Relaxed point defects in Zn3TeSe2 (Cc)

Each is one defect in a periodic cell, named by the atoms that it adds and removes. Nearby atoms may have rearranged, and its site needn't be the most stable one. Unless it was free, the lattice is the bulk crystal's, which may come from another functional.

Ag in place of one Zn atom (AgSe16Te8Zn23, atomic moments summing to 0.7 μB), relaxed in r2SCAN+rVV10:
48
Lattice="-5.899 6.1391 6.684 -5.899 -6.1391 6.684 8.2769 6.1391 6.679" pbc="T T T"
Zn -1.184 -1.022 3.336
Zn -1.039 2.934 3.324
Se -2.25 1.006 4.23
Se 1.272 3.119 4.203
Zn -5.902 -5.145 6.686
Zn -2.3 1.023 6.698
Zn -5.752 3.181 6.697
Zn 1.344 3.199 6.666
Zn -2.232 4.997 6.818
Zn 4.89 4.983 6.816
Ag -5.739 -1.169 6.886
Se -3.268 -1.016 7.562
Te 0.166 1.062 7.554
Se -3.439 3.013 7.554
Se 3.625 3.042 7.56
Se 0.094 5.115 7.555
Se 7.202 5.116 7.555
Zn -3.532 -1.022 9.995
Zn -3.386 2.958 10.017
Zn 3.702 2.96 10.032
Zn -0.019 5.12 10.028
Zn 0.167 9.097 10.024
Zn -6.945 1.147 10.142
Zn -3.395 7.287 10.148
Zn 0.162 1.15 10.156
Zn 3.712 7.299 10.165
Te 2.467 5.117 10.837
Te -8.142 -1.056 10.891
Te -1.062 -1.044 10.895
Se -4.613 1.008 10.876
Se 2.485 1.013 10.896
Se -8.167 3.113 10.909
Se -1.091 3.103 10.915
Te -4.61 5.092 10.893
Se -1.073 7.163 10.896
Se 2.47 9.26 10.901
Zn -4.713 0.981 13.346
Zn -8.048 3.165 13.381
Zn -1.047 3.157 13.393
Zn -1.182 7.173 13.37
Zn -4.563 4.991 13.495
Te -2.264 1.004 14.238
Te -9.323 1.056 14.232
Se -5.753 2.998 14.243
Se -2.244 5.127 14.237
Te 1.258 7.252 14.219
Se 1.206 2.896 14.252
Zn -2.341 5.127 16.699

Ag in place of one Zn atom (AgSe16Te8Zn23, charge +1), relaxed in r2SCAN+rVV10:
48
Lattice="-5.899 6.1391 6.684 -5.899 -6.1391 6.684 8.2769 6.1391 6.679" pbc="T T T"
Zn -1.201 -1.017 3.341
Zn -1.047 2.957 3.338
Se -2.256 1.02 4.223
Se 1.264 3.125 4.204
Zn -2.317 1.043 6.693
Zn -5.768 3.177 6.709
Zn 1.33 3.198 6.666
Zn -2.25 5.007 6.847
Zn 4.874 4.986 6.815
Ag -5.728 -1.153 6.871
Se -3.266 -1.011 7.542
Te 0.15 1.063 7.566
Se -3.453 3.02 7.564
Se 3.611 3.054 7.568
Se 0.086 5.114 7.571
Se 7.187 5.117 7.556
Zn -3.571 -1.015 9.984
Zn -3.4 2.965 10.029
Zn 3.687 2.959 10.043
Zn 0.149 9.094 10.035
Zn -0.041 5.124 10.054
Zn -6.965 1.141 10.177
Zn 0.142 1.148 10.175
Zn -3.411 7.283 10.174
Zn 3.7 7.318 10.19
Te 2.469 5.129 10.841
Te -8.159 -1.048 10.908
Te -1.092 -1.042 10.877
Se -4.626 1.012 10.879
Se 2.469 1.018 10.911
Se -8.179 3.114 10.905
Se -1.103 3.102 10.925
Te -4.624 5.094 10.899
Se -1.085 7.166 10.918
Se 2.452 9.267 10.91
Zn -4.74 0.985 13.354
Zn 2.346 1.007 13.387
Zn -1.055 3.147 13.403
Zn -8.049 3.153 13.379
Zn -1.207 7.173 13.396
Zn -4.575 4.995 13.509
Te -2.285 0.996 14.247
Te -9.34 1.062 14.246
Se -2.25 5.119 14.246
Te 1.25 7.24 14.231
Se 1.204 2.93 14.259
Se -5.764 3.005 14.254
Zn -2.366 5.134 16.708

Bi in place of one Te atom (BiSe16Te7Zn24, charge +1, atomic moments summing to 1.5 μB), relaxed in r2SCAN+rVV10:
48
Lattice="-5.899 6.1391 6.684 -5.899 -6.1391 6.684 8.2769 6.1391 6.679" pbc="T T T"
Zn -1.192 -1.005 3.336
Zn -1.041 2.955 3.357
Se -2.26 1.018 4.211
Se 1.27 3.148 4.21
Zn -2.233 -2.87 6.705
Zn -2.339 0.99 6.668
Zn -5.761 3.166 6.671
Zn 1.341 3.188 6.691
Zn -5.763 -1.132 6.803
Zn -2.234 4.845 6.833
Zn 4.865 5 6.795
Te 0.132 1.044 7.538
Se 3.645 3.033 7.549
Se 0.094 5.128 7.548
Se 7.204 5.116 7.548
Se -3.456 -0.973 7.568
Se -3.476 2.937 7.568
Zn -3.53 -0.98 10.021
Zn -3.373 2.947 10.027
Zn 3.72 2.988 10.011
Zn 0.013 5.113 10.01
Zn 0.172 9.123 10.008
Zn 0.144 1.149 10.141
Zn -6.937 1.153 10.164
Zn 3.692 7.286 10.151
Zn -3.365 7.314 10.319
Te -8.165 -1.033 10.909
Te -1.061 -1.038 10.884
Se -4.616 1.03 10.903
Se 2.496 1.025 10.851
Se -8.165 3.121 10.914
Se -1.074 3.116 10.896
Te -4.605 5.099 10.855
Te 2.476 5.097 10.888
Se -1.033 7.164 10.889
Se 2.465 9.256 10.892
Zn 2.218 1.011 13.265
Zn -4.718 1.013 13.356
Zn -1.022 3.175 13.357
Zn -1.175 7.157 13.373
Zn -4.567 4.992 13.485
Bi -9.304 0.998 14.215
Te -2.243 1.046 14.233
Se -5.811 3.018 14.226
Se 1.297 3.029 14.249
Se -2.243 5.116 14.221
Te 1.286 7.184 14.239
Zn -2.346 5.109 16.684

Bi in place of one Te atom (BiSe16Te7Zn24, charge +3, atomic moments summing to 1.4 μB), relaxed in r2SCAN+rVV10:
48
Lattice="-5.899 6.1391 6.684 -5.899 -6.1391 6.684 8.2769 6.1391 6.679" pbc="T T T"
Zn -1.226 -0.984 3.372
Zn -0.953 2.907 3.482
Se -2.278 1.021 4.23
Se 1.307 3.222 4.349
Zn -2.011 -2.606 6.583
Zn -5.789 3.058 6.631
Zn -1.995 4.556 6.623
Zn -2.347 1.056 6.674
Zn -5.688 -1.155 6.782
Zn 1.369 3.244 6.826
Zn 4.836 4.937 6.777
Te 0.108 1.082 7.523
Se -3.405 -0.942 7.597
Se -3.509 3.014 7.564
Se 3.657 3.007 7.608
Se 0.075 5.206 7.604
Se -6.383 -3.387 7.699
Zn -3.368 2.957 10.009
Zn 0.156 9.135 10.011
Zn -3.509 -0.945 10.061
Zn 0.134 1.104 10.103
Zn -6.906 1.164 10.147
Zn 3.708 3.012 10.054
Zn -0.015 5.164 10.07
Zn 3.68 7.274 10.188
Zn -3.42 7.34 10.536
Te -8.161 -1.035 10.836
Se 2.497 0.98 10.785
Se -1.057 3.103 10.827
Te -4.628 5.099 10.845
Te -1.058 -1.044 10.892
Se -4.607 1.056 10.888
Se -8.168 3.101 10.913
Te 2.451 5.087 10.894
Se -1.071 7.199 10.887
Se 2.438 9.226 10.878
Zn 1.846 0.711 13.029
Zn -1.48 3.164 13.159
Zn -4.661 1.011 13.319
Zn -1.163 7.173 13.362
Zn -4.59 5.042 13.496
Se -5.772 3.004 14.224
Se -2.254 5.138 14.217
Te 1.285 7.091 14.246
Te -2.209 1.004 14.274
Se 1.253 11.088 14.271
Bi -9.764 1.502 14.38
Zn -2.36 5.033 16.675

Bi in place of one Te atom (BiSe16Te7Zn24, charge +2, atomic moments summing to 0.7 μB), relaxed in r2SCAN+rVV10:
48
Lattice="-5.899 6.1391 6.684 -5.899 -6.1391 6.684 8.2769 6.1391 6.679" pbc="T T T"
Zn -1.207 -0.993 3.339
Zn -1.063 2.971 3.367
Se -2.264 1.029 4.214
Se 1.264 3.163 4.184
Zn -2.236 -2.883 6.732
Zn -2.339 0.983 6.667
Zn -5.768 3.177 6.657
Zn 1.35 3.185 6.683
Zn -5.766 -1.13 6.799
Zn 4.844 5.011 6.78
Zn -2.198 4.804 6.861
Te 0.141 1.048 7.536
Se 3.648 3.037 7.539
Se 0.117 5.133 7.531
Se 7.182 5.111 7.548
Se -3.456 -0.976 7.561
Se -3.481 2.927 7.559
Zn -3.535 -0.957 10.007
Zn -3.367 2.946 10.017
Zn 3.716 3.002 10.006
Zn 0.014 5.106 9.993
Zn 0.193 9.157 9.974
Zn -6.94 1.179 10.14
Zn 3.687 7.291 10.143
Zn 0.156 1.152 10.158
Zn -3.347 7.351 10.408
Te -4.588 5.131 10.803
Se -1.015 7.182 10.845
Te -8.174 -0.985 10.924
Te -1.065 -1.03 10.863
Se -4.623 1.045 10.886
Se 2.511 1.037 10.878
Se -8.17 3.121 10.926
Se -1.074 3.119 10.882
Te 2.471 5.11 10.882
Se 2.471 9.264 10.881
Zn -4.722 1.029 13.336
Zn 2.185 1.022 13.304
Zn -1.032 3.176 13.343
Zn -1.179 7.169 13.352
Zn -4.551 5.021 13.479
Bi -9.317 0.94 14.173
Te -2.248 1.054 14.222
Se -5.799 3.044 14.192
Se -2.233 5.129 14.209
Te 1.283 7.189 14.213
Se 1.277 3.053 14.26
Zn -2.353 5.121 16.683

Bi in place of one Te atom (BiSe32Te15Zn48, charge -1), relaxed in r2SCAN+rVV10:
96
Lattice="4.7101 0 -13.3655 -14.1759 0 0.005 -7.0879 12.2782 0.0025" pbc="T T T"
Zn -9.434 1.012 -13.355
Zn -2.403 1.013 -13.352
Zn -5.795 3.157 -13.357
Zn 1.311 3.177 -13.354
Zn -13.017 7.135 -13.354
Zn -5.926 7.155 -13.356
Zn -9.31 9.312 -13.348
Zn -2.226 9.337 -13.343
Zn -9.327 4.984 -13.212
Zn -2.236 4.999 -13.218
Zn -12.887 11.14 -13.198
Zn -5.792 11.132 -13.219
Bi -7 1.044 -12.492
Te 0.067 1.049 -12.488
Se -10.583 3.026 -12.485
Se -3.453 3.041 -12.484
Se 0.083 5.111 -12.484
Se -7.005 5.154 -12.488
Te -10.556 7.185 -12.484
Te -3.465 7.196 -12.485
Se -14.101 9.118 -12.479
Se -7.013 9.16 -12.476
Se -10.527 11.237 -12.493
Se -3.488 11.257 -12.49
Zn -3.417 2.944 -10.025
Zn -10.49 2.967 -10.028
Zn -7.117 5.128 -10.038
Zn -0.018 5.128 -10.027
Zn -14.056 9.112 -10.018
Zn -6.953 9.11 -10.013
Zn -10.66 11.281 -10.04
Zn -3.541 11.264 -10.041
Zn 0.128 1.144 -9.89
Zn -6.965 1.182 -9.921
Zn -10.513 7.29 -9.887
Zn -3.426 7.279 -9.885
Se 2.455 1.017 -9.153
Se -4.636 1.016 -9.121
Se -8.207 3.149 -9.108
Se -1.107 3.12 -9.142
Te -11.734 5.096 -9.142
Te -4.649 5.086 -9.146
Se -8.185 7.168 -9.147
Se -1.099 7.152 -9.146
Se -11.742 9.266 -9.14
Se -4.65 9.26 -9.137
Te -15.271 11.237 -9.127
Te -8.193 11.235 -9.143
Zn -11.816 1.011 -6.69
Zn -4.74 1.006 -6.687
Zn -8.139 3.197 -6.668
Zn -1.04 3.17 -6.677
Zn -15.37 7.142 -6.688
Zn -8.281 7.156 -6.695
Zn -11.676 9.323 -6.674
Zn -4.589 9.315 -6.673
Zn -4.6 4.995 -6.55
Zn -15.243 11.118 -6.551
Zn -11.688 4.999 -6.548
Zn -8.137 11.144 -6.545
Te -9.361 1.05 -5.8
Te -2.285 1.05 -5.807
Se -12.911 3.02 -5.8
Se -5.829 3.019 -5.797
Se -9.366 5.145 -5.805
Se -2.273 5.113 -5.804
Te -12.912 7.192 -5.799
Te -5.827 7.188 -5.799
Se -16.462 9.137 -5.796
Se -9.368 9.165 -5.799
Se -12.916 11.257 -5.795
Se -5.812 11.262 -5.804
Zn -9.466 5.141 -3.354
Zn -12.849 2.948 -3.324
Zn -5.769 2.965 -3.331
Zn -2.368 5.133 -3.34
Zn -16.403 9.1 -3.333
Zn -9.308 9.108 -3.329
Zn -13.016 11.271 -3.334
Zn -5.904 11.281 -3.333
Zn -9.339 1.143 -3.195
Zn -2.233 1.144 -3.216
Zn -12.865 7.28 -3.197
Zn -5.779 7.286 -3.197
Se -7.005 1.025 -2.456
Se 0.073 1.018 -2.485
Se -10.54 3.147 -2.487
Se -3.463 3.123 -2.461
Te -14.084 5.084 -2.455
Te -7.002 5.095 -2.461
Se -10.539 7.169 -2.456
Se -3.453 7.153 -2.458
Se -14.093 9.256 -2.455
Se -7.004 9.267 -2.455
Te -17.62 11.21 -2.462
Te -10.552 11.231 -2.46

Bi in place of one Te atom (BiSe32Te15Zn48, atomic moments summing to 0.7 μB), relaxed in r2SCAN+rVV10:
96
Lattice="4.7101 0 -13.3655 -14.1759 0 0.005 -7.0879 12.2782 0.0025" pbc="T T T"
Zn 1.305 3.175 -13.361
Zn -9.302 9.3 -13.356
Zn -2.233 9.327 -13.351
Zn -5.78 3.223 -13.272
Zn -9.332 4.99 -13.217
Zn -2.229 5.003 -13.228
Zn -5.809 11.128 -13.24
Zn -12.851 11.038 -13.135
Bi -7.023 0.993 -12.545
Te 0.073 1.046 -12.487
Se -10.581 3.025 -12.487
Se -3.448 3.028 -12.479
Se 0.084 5.107 -12.483
Se -7.014 5.182 -12.475
Te -10.558 7.185 -12.484
Te -3.462 7.189 -12.486
Se -14.111 9.072 -12.472
Se -7.012 9.157 -12.476
Se -10.51 11.24 -12.485
Se -3.499 11.253 -12.505
Zn -3.582 11.277 -10.059
Zn -10.512 2.963 -10.032
Zn -3.379 2.983 -10.026
Zn -0.005 5.136 -10.026
Zn -7.098 5.153 -10.029
Zn -14.038 9.087 -10.014
Zn -6.948 9.106 -10.012
Zn -10.621 11.256 -10.036
Zn 0.126 1.146 -9.89
Zn -10.507 7.288 -9.888
Zn -3.42 7.283 -9.889
Zn -6.883 1.196 -9.799
Se -8.196 3.136 -9.156
Te -15.264 11.264 -9.212
Se -4.577 1.021 -9.134
Se 2.45 1.02 -9.142
Se -1.087 3.13 -9.135
Te -11.721 5.096 -9.136
Te -4.64 5.091 -9.143
Se -8.185 7.167 -9.135
Se -1.098 7.158 -9.134
Se -11.736 9.267 -9.141
Se -4.638 9.267 -9.139
Te -8.172 11.232 -9.13
Zn -11.83 1.007 -6.678
Zn -4.722 1.011 -6.671
Zn -8.132 3.178 -6.669
Zn -1.037 3.181 -6.67
Zn -15.37 7.145 -6.672
Zn -8.279 7.147 -6.678
Zn -11.672 9.313 -6.673
Zn -4.585 9.319 -6.674
Zn -15.224 11.151 -6.582
Zn -11.686 4.998 -6.538
Zn -4.597 5.001 -6.545
Zn -8.136 11.136 -6.533
Te -9.367 1.048 -5.799
Te -2.273 1.053 -5.806
Se -12.908 3.02 -5.79
Se -5.825 3.018 -5.804
Se -9.362 5.119 -5.796
Se -2.274 5.121 -5.801
Te -12.911 7.191 -5.795
Te -5.82 7.192 -5.799
Se -16.45 9.176 -5.807
Se -9.368 9.156 -5.797
Se -12.908 11.261 -5.819
Se -5.81 11.257 -5.792
Zn -13.01 11.273 -3.354
Zn -12.849 2.956 -3.32
Zn -5.766 2.968 -3.333
Zn -9.473 5.127 -3.33
Zn -2.364 5.133 -3.342
Zn -16.398 9.113 -3.328
Zn -9.305 9.106 -3.33
Zn -5.909 11.279 -3.329
Zn -9.324 1.153 -3.189
Zn -2.243 1.15 -3.211
Zn -12.867 7.284 -3.196
Zn -5.782 7.286 -3.199
Se -6.994 1.022 -2.465
Se 0.068 1.021 -2.49
Se -3.465 3.129 -2.461
Te -14.083 5.089 -2.453
Te -7.005 5.093 -2.462
Se -10.54 7.166 -2.464
Se -3.451 7.162 -2.476
Se -14.093 9.267 -2.458
Se -7.001 9.268 -2.454
Te -10.553 11.232 -2.473
Se -10.551 3.122 -2.418
Te -17.63 11.243 -2.407
Zn -14.214 1.008 -0.016
Zn -7.093 1.01 -0.002
Zn -17.715 7.108 -0.014
Zn -10.623 7.17 -0.007

Sb in place of one Se atom (SbSe15Te8Zn24, charge +1, atomic moments summing to 1.3 μB), relaxed in r2SCAN+rVV10:
48
Lattice="-5.899 6.1391 6.684 -5.899 -6.1391 6.684 8.2769 6.1391 6.679" pbc="T T T"
Zn -1.176 2.929 3.218
Zn -1.192 -1.033 3.321
Se -2.284 0.995 4.181
Sb 1.278 3.112 4.214
Zn -2.357 1.04 6.643
Zn -5.748 3.186 6.683
Zn -5.753 -1.123 6.811
Zn -2.213 4.985 6.809
Zn 4.873 5.004 6.808
Zn 1.377 3.208 6.858
Se -3.427 -0.982 7.527
Te 0.113 1.038 7.547
Se -3.448 3.026 7.545
Se 7.195 5.121 7.542
Se 3.682 3.024 7.6
Se 0.1 5.154 7.578
Zn -3.571 -0.869 9.984
Zn -3.378 2.953 9.999
Zn 0.011 5.121 10.04
Zn 0.146 9.096 10.026
Zn -6.943 1.158 10.147
Zn 3.713 2.949 10.069
Zn 3.654 7.29 10.146
Zn 0.154 1.143 10.171
Zn -3.372 7.129 10.165
Te -8.149 -1.045 10.888
Te -1.083 -1.048 10.882
Se 2.485 0.991 10.884
Se -4.633 1.088 10.91
Se -8.169 3.111 10.922
Se -1.082 3.11 10.878
Te -4.632 5.022 10.897
Te 2.481 5.091 10.889
Se -1.049 7.143 10.909
Se 2.454 9.262 10.9
Zn -1.047 3.18 13.335
Zn -4.71 1.032 13.371
Zn 2.382 0.994 13.354
Zn -8.107 3.192 13.39
Zn -1.163 7.152 13.372
Zn -4.569 4.983 13.498
Te -9.327 1.044 14.228
Te -2.239 1.049 14.23
Se 1.276 3.025 14.156
Se -2.243 5.124 14.226
Te 1.309 7.194 14.229
Se -5.808 3.026 14.256
Zn -2.359 5.105 16.68

Sb in place of one Se atom (SbSe15Te8Zn24, charge +2, atomic moments summing to 0.6 μB), relaxed in r2SCAN+rVV10:
48
Lattice="-5.899 6.1391 6.684 -5.899 -6.1391 6.684 8.2769 6.1391 6.679" pbc="T T T"
Zn -1.198 -1.032 3.315
Zn -1.207 2.938 3.251
Se -2.292 0.988 4.186
Sb 1.273 3.088 4.199
Zn -2.378 1.035 6.652
Zn -5.749 3.187 6.686
Zn -5.759 -1.12 6.81
Zn -2.216 4.989 6.833
Zn 4.878 5.02 6.8
Zn 1.378 3.196 6.898
Se -3.436 -0.997 7.532
Te 0.111 1.029 7.524
Se -3.448 3.029 7.55
Se 7.196 5.127 7.535
Se 3.688 3.03 7.571
Se 0.113 5.149 7.561
Zn -3.566 -0.876 9.999
Zn -3.378 2.948 10.002
Zn 0.014 5.113 10.041
Zn 0.152 9.096 10.014
Zn -6.944 1.158 10.149
Zn 3.717 2.952 10.056
Zn 0.163 1.158 10.179
Zn -3.362 7.109 10.195
Zn 3.645 7.298 10.151
Te -8.16 -1.024 10.904
Te -1.069 -1.038 10.858
Se 2.492 0.997 10.876
Se -4.631 1.081 10.905
Se -8.169 3.11 10.913
Se -1.08 3.11 10.879
Te -4.635 5.017 10.895
Te 2.489 5.092 10.876
Se -1.035 7.14 10.897
Se 2.452 9.266 10.901
Zn -1.038 3.181 13.345
Zn -4.708 1.038 13.364
Zn 2.371 1.005 13.356
Zn -8.107 3.189 13.382
Zn -1.16 7.144 13.364
Zn -4.564 4.972 13.5
Te -2.238 1.049 14.227
Te -9.336 1.051 14.24
Se -5.809 3.025 14.245
Se 1.283 3.036 14.18
Se -2.239 5.125 14.221
Te 1.311 7.192 14.225
Zn -2.364 5.103 16.677

Sb in place of one Se atom (SbSe15Te8Zn24, charge +3, atomic moments summing to 1.3 μB), relaxed in r2SCAN+rVV10:
48
Lattice="-5.899 6.1391 6.684 -5.899 -6.1391 6.684 8.2769 6.1391 6.679" pbc="T T T"
Zn -1.113 -0.977 3.241
Zn -1.116 3.016 3.397
Se -2.288 0.981 4.137
Se 1.151 3.063 4.392
Zn -2.13 1.217 6.493
Zn -5.744 3.188 6.613
Zn -2.031 4.634 6.71
Zn 1.319 3.179 6.837
Zn 4.941 4.98 6.856
Te 0.138 0.964 7.619
Se -3.467 2.916 7.566
Se 3.654 3.041 7.572
Se 0.09 5.157 7.629
Sb -3.601 -1.611 7.703
Zn -3.346 2.931 10.048
Zn 3.66 2.946 10.022
Zn -6.893 1.115 10.114
Zn -0.058 5.137 10.089
Zn 0.159 9.097 10.053
Zn 0.116 1.148 10.233
Zn 3.644 7.287 10.155
Zn -3.392 7.365 10.225
Zn -3.597 -1.099 10.33
Se -8.132 3.14 10.708
Te -4.565 5.114 10.785
Te -1.081 -1.063 10.917
Te -8.23 -0.961 10.936
Se -4.611 1.016 10.908
Se 2.448 1.039 10.907
Se -1.093 3.115 10.931
Te 2.458 5.09 10.865
Se -1.076 7.188 10.906
Se 2.462 9.265 10.861
Zn -7.605 3.087 12.996
Zn 2.313 1.123 13.34
Zn -4.684 0.975 13.356
Zn -1.158 3.191 13.378
Zn -4.464 5.035 13.381
Zn 2.231 4.952 13.423
Zn -1.171 7.189 13.351
Te -2.238 0.992 14.237
Se -5.611 3.06 14.248
Te 1.323 7.209 14.208
Se 1.393 11.298 14.171
Te -9.399 1.622 14.291
Se 1.117 3.016 14.299
Se -2.221 5.183 14.252
Zn -2.421 5.156 16.696

Sb in place of one Se atom (SbSe31Te16Zn48, charge -1), relaxed in r2SCAN+rVV10:
96
Lattice="4.7101 0 -13.3655 -14.1759 0 0.005 -7.0879 12.2782 0.0025" pbc="T T T"
Zn -2.398 1.01 -13.359
Zn -13.01 7.139 -13.357
Zn -9.319 9.309 -13.356
Zn -2.23 9.323 -13.353
Zn -5.797 3.172 -13.346
Zn -9.322 4.986 -13.22
Zn -2.253 5.003 -13.221
Zn -12.875 11.107 -13.247
Zn -5.783 11.148 -13.224
Te -6.99 1.01 -12.509
Te 0.064 1.055 -12.489
Se -10.589 3.018 -12.526
Se -3.48 3.022 -12.478
Se 0.074 5.116 -12.486
Se -6.983 5.165 -12.548
Te -10.551 7.182 -12.481
Te -3.469 7.204 -12.483
Se -14.102 9.14 -12.474
Se -7.013 9.176 -12.48
Se -10.552 11.246 -12.489
Se -3.46 11.268 -12.483
Zn -7.106 5.194 -10.077
Zn -10.536 2.922 -10.048
Zn -3.432 2.971 -10.003
Zn -0.028 5.13 -10.02
Zn -14.043 9.073 -10.001
Zn -6.942 9.127 -10.009
Zn -10.626 11.241 -10.026
Zn -3.552 11.281 -10.012
Zn -6.911 1.117 -9.89
Zn 0.086 1.14 -9.887
Zn -10.5 7.275 -9.874
Zn -3.414 7.294 -9.871
Se -4.584 0.979 -9.153
Se 2.388 0.993 -9.153
Te -11.757 5.093 -9.171
Te -4.632 5.121 -9.151
Te -15.261 11.193 -9.158
Sb -8.191 3.135 -9.149
Se -1.121 3.123 -9.139
Se -1.1 7.146 -9.142
Se -8.178 7.227 -9.142
Se -11.738 9.253 -9.139
Se -4.644 9.268 -9.134
Te -8.187 11.232 -9.138
Zn -11.807 1.011 -6.699
Zn -4.747 1.017 -6.701
Zn -1.038 3.177 -6.673
Zn -15.372 7.142 -6.683
Zn -8.29 7.145 -6.69
Zn -11.678 9.319 -6.672
Zn -4.59 9.311 -6.668
Zn -8.127 3.216 -6.636
Zn -11.668 4.995 -6.583
Zn -4.609 4.978 -6.561
Zn -15.24 11.147 -6.565
Zn -8.141 11.146 -6.542
Te -9.368 1.045 -5.774
Te -2.282 1.055 -5.8
Se -12.904 3.021 -5.807
Se -5.81 3.011 -5.762
Se -2.278 5.117 -5.806
Te -12.911 7.186 -5.809
Te -5.827 7.181 -5.801
Se -16.455 9.152 -5.802
Se -9.369 9.17 -5.801
Se -12.911 11.262 -5.803
Se -5.817 11.261 -5.802
Se -9.383 5.155 -5.748
Zn -12.855 2.968 -3.344
Zn -5.76 2.959 -3.325
Zn -9.482 5.14 -3.322
Zn -2.369 5.128 -3.349
Zn -16.399 9.088 -3.342
Zn -9.308 9.118 -3.343
Zn -13.011 11.276 -3.345
Zn -5.914 11.269 -3.348
Zn -9.338 1.132 -3.199
Zn -2.229 1.149 -3.203
Zn -12.865 7.285 -3.218
Zn -5.78 7.279 -3.204
Se -7.007 1.021 -2.453
Se 0.098 1.018 -2.469
Se -10.556 3.118 -2.453
Se -3.463 3.124 -2.463
Te -14.087 5.097 -2.462
Te -7.007 5.09 -2.453
Se -3.454 7.148 -2.461
Se -10.541 7.189 -2.474
Se -14.094 9.26 -2.462
Se -7.007 9.261 -2.458
Te -17.631 11.203 -2.467
Te -10.548 11.242 -2.458
Zn -14.163 1.019 0.006
Zn -3.405 3.18 -0.011
Zn -10.632 7.183 -0.032

Sb in place of one Se atom (SbSe31Te16Zn48, atomic moments summing to 0.6 μB), relaxed in r2SCAN+rVV10:
96
Lattice="4.7101 0 -13.3655 -14.1759 0 0.005 -7.0879 12.2782 0.0025" pbc="T T T"
Zn -9.32 9.313 -13.358
Zn -2.235 9.32 -13.357
Zn -5.781 3.196 -13.341
Zn -9.328 4.998 -13.22
Zn -2.25 5.003 -13.223
Zn -12.878 11.138 -13.218
Zn -5.787 11.142 -13.23
Se -10.608 3.024 -12.557
Te -7.018 1.058 -12.46
Te 0.064 1.054 -12.501
Se -3.475 3.021 -12.485
Se 0.074 5.125 -12.489
Se -7.002 5.154 -12.498
Te -10.557 7.189 -12.483
Te -3.473 7.196 -12.482
Se -14.103 9.156 -12.486
Se -7.015 9.167 -12.488
Se -10.555 11.256 -12.488
Se -3.464 11.262 -12.485
Zn -10.575 2.909 -10.115
Zn -3.425 2.969 -10.015
Zn -0.022 5.12 -10.029
Zn -7.128 5.247 -10.016
Zn -14.033 9.045 -10.022
Zn -6.934 9.144 -10.026
Zn -10.624 11.226 -10.032
Zn -3.57 11.272 -10.028
Zn 0.081 1.145 -9.906
Zn -10.509 7.274 -9.882
Zn -3.412 7.292 -9.88
Zn -6.902 0.978 -9.831
Se 2.392 0.993 -9.167
Sb -8.207 3.095 -9.175
Te -11.737 5.078 -9.162
Te -4.645 5.109 -9.158
Se -4.582 0.979 -9.138
Se -1.122 3.122 -9.142
Se -1.095 7.133 -9.142
Se -8.19 7.256 -9.132
Se -11.745 9.246 -9.138
Se -4.644 9.259 -9.135
Te -15.29 11.136 -9.136
Te -8.188 11.238 -9.139
Zn -11.829 1.017 -6.711
Zn -4.718 1.004 -6.682
Zn -1.038 3.178 -6.675
Zn -15.36 7.149 -6.681
Zn -8.278 7.156 -6.68
Zn -11.674 9.318 -6.671
Zn -4.585 9.313 -6.67
Zn -8.032 3.201 -6.574
Zn -11.675 4.99 -6.571
Zn -4.579 5.01 -6.565
Zn -15.232 11.136 -6.537
Zn -8.134 11.139 -6.54
Te -2.261 1.049 -5.795
Te -9.365 1.059 -5.814
Se -12.907 3.021 -5.799
Se -5.754 3.021 -5.756
Se -9.357 5.127 -5.793
Se -2.262 5.126 -5.806
Te -12.899 7.183 -5.808
Te -5.82 7.187 -5.801
Se -16.456 9.155 -5.784
Se -9.368 9.166 -5.795
Se -12.906 11.264 -5.804
Se -5.806 11.265 -5.805
Zn -12.854 2.968 -3.333
Zn -5.753 2.964 -3.31
Zn -9.463 5.137 -3.334
Zn -2.365 5.137 -3.348
Zn -16.397 9.101 -3.322
Zn -9.306 9.11 -3.334
Zn -13.002 11.274 -3.345
Zn -5.919 11.273 -3.35
Zn -2.226 1.145 -3.198
Zn -9.322 1.151 -3.202
Zn -12.863 7.286 -3.208
Zn -5.778 7.282 -3.203
Se -7 1.022 -2.466
Se 0.101 1.02 -2.461
Se -3.456 3.128 -2.477
Te -14.082 5.098 -2.459
Te -7.003 5.092 -2.458
Se -10.539 7.17 -2.472
Se -3.453 7.159 -2.465
Se -14.091 9.265 -2.46
Se -7.002 9.264 -2.459
Te -17.635 11.239 -2.456
Te -10.543 11.236 -2.462
Se -10.549 3.124 -2.45
Zn -14.189 1.011 0.005
Zn -7.104 1.01 -0.004
Zn -3.432 3.187 -0.033
Zn -17.722 7.145 -0.002
Zn -10.637 7.161 -0.02
